Relaxed surfaces of TeBe4Se3 (P3m1)

Miller indices refer to the conventional cell with roughly a = 3.7 Å, c = 12.3 Å. A slab's termination, or an adsorbate's site, needn't be the most stable one. Unless it was free, the lattice is the bulk crystal's, which may come from another functional.

A (11-20) slab (24 Be, 18 Se and 6 Te atoms), relaxed in r2SCAN+rVV10:
48
Lattice="6.458 0 0 0 12.2903 0 0 0 23.5813" pbc="T T F"
Te 2.038 0.049 6.686
Se 4.313 9.122 7.141
Se 4.327 3.201 7.175
Se 2.123 6.153 7.176
Be 3.949 11.209 7.404
Be 2.455 2.227 7.585
Be 3.981 5.235 7.71
Be 2.463 8.193 7.681
Be 1.145 11.43 8.774
Te 5.392 0.025 8.893
Be 5.36 2.481 8.99
Se 1.07 3.169 9.023
Be 1.107 5.431 9.001
Be 5.356 8.447 8.99
Se 1.061 9.189 9.018
Se 5.411 6.187 9.062
Te 2.157 0.025 10.785
Be 2.163 2.472 10.876
Se 4.314 3.188 10.88
Be 4.319 5.444 10.902
Se 2.166 6.186 10.868
Be 2.154 8.444 10.884
Se 4.308 9.169 10.871
Be 4.344 11.397 10.859
Be 5.392 2.472 12.705
Se 1.085 3.188 12.701
Be 1.09 5.444 12.68
Se 5.395 6.186 12.714
Be 5.383 8.444 12.697
Se 1.079 9.169 12.711
Be 1.115 11.397 12.723
Te 5.386 0.025 12.796
Se 2.182 6.187 14.52
Be 2.131 2.481 14.591
Se 4.299 3.169 14.558
Be 4.336 5.431 14.58
Be 2.127 8.447 14.591
Se 4.29 9.189 14.563
Te 2.163 0.025 14.688
Be 4.374 11.43 14.807
Be 0.752 5.235 15.871
Be 5.692 8.193 15.9
Be 5.684 2.227 15.997
Be 0.72 11.209 16.177
Se 1.098 3.201 16.407
Se 5.352 6.153 16.406
Se 1.084 9.122 16.441
Te 5.267 0.049 16.895

A (10-10) slab (16 Be, 12 Se and 4 Te atoms), relaxed in r2SCAN+rVV10 with the first 16 atoms held:
32
Lattice="3.7285 0 0 0 12.2903 0 0 0 25.0233" pbc="T T F"
Te 0 0.005 10.359
Be 0 2.449 10.359
Se 0 6.142 10.359
Be 0 8.39 10.359
Se 1.864 3.163 11.435
Be 1.864 5.413 11.435
Se 1.864 9.117 11.435
Be 1.864 11.344 11.435
Te 1.864 0.005 13.588
Be 1.864 2.449 13.588
Se 1.864 6.142 13.588
Be 1.864 8.39 13.588
Se 0 3.163 14.664
Be 0 5.413 14.664
Se 0 9.117 14.664
Be 0 11.344 14.664
Te 1.864 12.251 6.759
Se 1.864 6.108 7.155
Be 1.864 2.11 7.636
Be 1.864 8.124 7.713
Be 0 11.503 8.053
Se 0 3.145 8.213
Be 0 5.466 8.202
Se 0 9.182 8.215
Be 0 2.519 16.85
Se 0 6.157 16.782
Be 0 8.444 16.83
Te 0 0.01 16.984
Be 1.864 5.134 17.305
Be 1.864 11.045 17.534
Se 1.864 3.141 17.9
Se 1.864 9.001 17.916

A (11-20) slab (36 Be, 27 Se and 9 Te atoms), relaxed in r2SCAN+rVV10 with the first 24 atoms held:
72
Lattice="6.458 0 0 0 12.2903 0 0 0 29.1741" pbc="T T F"
Te 5.382 0.005 12.723
Be 5.382 2.449 12.723
Se 1.076 3.163 12.723
Be 1.076 5.413 12.723
Se 5.382 6.142 12.723
Be 5.382 8.39 12.723
Se 1.076 9.117 12.723
Be 1.076 11.344 12.723
Te 2.153 0.005 14.587
Be 2.153 2.449 14.587
Se 4.305 3.163 14.587
Be 4.305 5.413 14.587
Se 2.153 6.142 14.587
Be 2.153 8.39 14.587
Se 4.305 9.117 14.587
Be 4.305 11.344 14.587
Te 5.382 0.005 16.451
Be 5.382 2.449 16.451
Se 1.076 3.163 16.451
Be 1.076 5.413 16.451
Se 5.382 6.142 16.451
Be 5.382 8.39 16.451
Se 1.076 9.117 16.451
Be 1.076 11.344 16.451
Te 2.024 0.015 6.672
Se 4.312 3.167 7.186
Se 2.105 6.111 7.2
Se 4.298 9.075 7.151
Be 3.935 11.169 7.378
Be 2.442 2.187 7.594
Be 3.967 5.198 7.726
Be 2.448 8.152 7.693
Be 1.131 11.393 8.762
Te 5.377 12.279 8.856
Be 5.348 2.443 8.997
Se 1.058 3.129 9.042
Be 1.092 5.392 9.027
Be 5.344 8.409 9.006
Se 1.05 9.151 9.03
Se 5.397 6.148 9.081
Be 4.326 11.362 10.813
Te 2.135 12.271 10.773
Be 2.152 2.426 10.892
Se 4.301 3.148 10.893
Be 4.298 5.4 10.915
Se 2.152 6.147 10.899
Be 2.155 8.404 10.893
Se 4.304 9.132 10.888
Be 2.152 2.426 18.282
Se 4.301 3.148 18.281
Be 4.298 5.4 18.259
Se 2.152 6.147 18.275
Be 2.155 8.404 18.281
Se 4.304 9.132 18.287
Be 4.326 11.362 18.361
Te 2.135 12.271 18.401
Se 1.058 3.129 20.133
Be 1.092 5.392 20.147
Se 5.397 6.148 20.093
Se 1.05 9.151 20.144
Be 5.348 2.443 20.177
Be 5.344 8.409 20.168
Te 5.377 12.279 20.318
Be 1.131 11.393 20.412
Be 3.967 5.198 21.448
Be 2.448 8.152 21.481
Be 2.442 2.187 21.58
Be 3.935 11.169 21.796
Se 4.312 3.167 21.988
Se 2.105 6.111 21.975
Se 4.298 9.075 22.023
Te 2.024 0.015 22.502
